Relaxed surfaces of Li3Al3Sb4 (P-42m)

Miller indices refer to the conventional cell with roughly a = 6.4 Å, c = 6.2 Å. A slab's termination, or an adsorbate's site, needn't be the most stable one. Unless it was free, the lattice is the bulk crystal's, which may come from another functional.

A (110) slab (9 Al, 9 Li and 12 Sb atoms), relaxed in r2SCAN+rVV10:
30
Lattice="6.3081 0 0 0 8.8354 0 0 0 27.569" pbc="T T F"
Li 5.962 6.871 6.893
Sb 1.319 0.109 7.005
Al 3.046 8.666 8.899
Li 6.288 4.151 9.208
Sb 4.63 1.997 9.296
Sb 4.701 6.494 9.307
Al 0.031 8.726 9.287
Li 0.005 1.905 11.491
Sb 1.603 4.203 11.512
Li 0.05 6.519 11.5
Sb 1.82 8.625 11.511
Al 3.292 2.089 11.588
Al 3.272 6.317 11.585
Sb 4.81 2.006 13.784
Al 0.067 4.222 13.784
Sb 4.799 6.434 13.784
Li 0.137 8.635 13.784
Al 3.292 2.089 15.981
Al 3.272 6.317 15.984
Li 0.005 1.905 16.078
Sb 1.603 4.203 16.057
Li 0.05 6.519 16.069
Sb 1.82 8.625 16.058
Sb 4.63 1.997 18.273
Sb 4.701 6.494 18.262
Al 0.031 8.726 18.282
Li 6.288 4.151 18.361
Al 3.046 8.666 18.67
Sb 1.319 0.109 20.564
Li 5.962 6.871 20.676

A (110) slab (9 Al, 9 Li and 12 Sb atoms), relaxed in r2SCAN+rVV10 with the first 10 atoms held:
30
Lattice="6.3081 0 0 0 8.8354 0 0 0 25.3422" pbc="T T F"
Li 0 0 11.558
Sb 4.698 2.191 11.558
Al 0 4.418 11.558
Sb 4.698 6.644 11.558
Sb 1.61 0 13.749
Li 0 2.209 13.767
Al 3.154 2.209 13.767
Sb 1.61 4.418 13.784
Li 0 6.627 13.767
Al 3.154 6.627 13.767
Sb 4.607 2.237 7.034
Sb 4.607 6.599 7.034
Li 0.057 4.418 7.064
Al 5.834 0 7.64
Sb 1.627 0 9.334
Al 3.207 2.21 9.269
Li 6.29 2.293 9.258
Li 6.29 6.542 9.258
Al 3.207 6.625 9.269
Sb 1.65 4.418 9.369
Al 6.251 0 15.993
Sb 4.715 2.257 16.016
Sb 4.715 6.578 16.016
Li 0.187 4.418 16.146
Al 2.438 2.206 17.325
Al 2.438 6.629 17.325
Sb 1.321 0 18.39
Li 5.981 2.473 18.497
Li 5.981 6.362 18.497
Sb 1.751 4.418 18.653

A (101) slab (9 Al, 9 Li and 12 Sb atoms), relaxed in r2SCAN+rVV10 with the first 10 atoms held:
30
Lattice="6.2476 0 0 0 8.8784 0 0 0 25.4233" pbc="T T F"
Li 0 0.086 11.611
Li 3.124 0.086 11.611
Sb 4.698 2.319 11.643
Al 0 4.525 11.611
Sb 4.698 6.73 11.579
Sb 1.549 0.139 13.844
Al 3.124 2.327 13.83
Sb 1.549 4.514 13.816
Li 0 6.766 13.83
Al 3.124 6.766 13.83
Li 3.035 4.407 6.966
Sb 4.42 6.755 6.954
Sb 4.645 2.232 7.155
Li 5.978 4.62 7.489
Al 5.703 8.81 7.779
Li 0.047 2.333 9.345
Al 3.2 6.71 9.293
Sb 1.588 0.028 9.365
Al 3.149 2.323 9.367
Sb 1.593 4.565 9.423
Sb 4.786 2.331 15.994
Li 3.177 4.549 16.033
Al 0.029 0.119 16.071
Sb 4.685 6.817 16.133
Li 0.135 4.606 16.214
Al 2.728 2.2 17.646
Al 2.56 6.862 17.695
Sb 1.257 0.156 18.498
Li 5.871 2.781 18.599
Sb 1.804 4.489 18.607

A (111) slab (9 Al, 9 Li and 12 Sb atoms), relaxed in r2SCAN+rVV10 with the first 10 atoms held:
30
Lattice="8.8354 0 0 4.4177 7.7012 0 0 0 23.3265" pbc="T T F"
Li 6.627 3.9 10.759
Li 11.044 3.9 10.759
Sb 2.227 1.314 11.645
Sb 6.609 1.314 11.645
Sb 4.418 5.208 11.697
Sb 8.835 5.229 11.667
Li 4.418 2.633 12.568
Al 8.835 2.633 12.568
Al 6.627 6.483 12.568
Al 11.044 6.483 12.568
Li 6.701 6.384 6.884
Li 10.97 6.384 6.884
Sb 4.418 0.195 7.887
Sb 2.255 3.82 7.958
Sb 6.58 3.82 7.958
Sb 4.418 7.674 7.992
Al 2.204 1.305 8.906
Al 6.632 1.305 8.906
Al 4.418 5.103 8.926
Li 8.835 5.222 8.912
Li 2.024 1.229 14.29
Li 6.811 1.229 14.29
Al 6.565 3.961 14.406
Al 11.105 3.961 14.406
Sb 6.489 6.453 15.336
Sb 11.181 6.453 15.336
Al 8.835 7.601 15.338
Sb 8.835 2.796 15.353
Sb 4.418 2.589 15.583
Li 8.835 0.216 16.281

A (111) slab (9 Al, 9 Li and 12 Sb atoms), relaxed in r2SCAN+rVV10 with the first 10 atoms held:
30
Lattice="8.8354 0 0 4.4177 7.7012 0 0 0 23.3265" pbc="T T F"
Li 6.627 3.9 10.759
Li 11.044 3.9 10.759
Sb 2.227 1.314 11.645
Sb 6.609 1.314 11.645
Sb 4.418 5.208 11.697
Sb 8.835 5.229 11.667
Li 4.418 2.633 12.568
Al 8.835 2.633 12.568
Al 6.627 6.483 12.568
Al 11.044 6.483 12.568
Li 6.723 6.358 6.91
Li 10.948 6.358 6.91
Sb 4.418 0.109 8.01
Sb 2.246 3.802 7.967
Sb 6.589 3.802 7.967
Sb 4.418 7.655 7.987
Al 2.198 1.297 8.89
Al 6.637 1.297 8.89
Al 4.418 5.071 8.904
Li 8.835 5.15 8.902
Li 2.011 1.216 14.286
Li 6.824 1.216 14.286
Al 6.577 3.948 14.425
Al 11.094 3.948 14.425
Sb 6.492 6.443 15.34
Sb 11.178 6.443 15.34
Sb 8.835 2.782 15.384
Al 8.835 7.597 15.361
Sb 4.418 2.59 15.591
Li 8.835 0.191 16.298
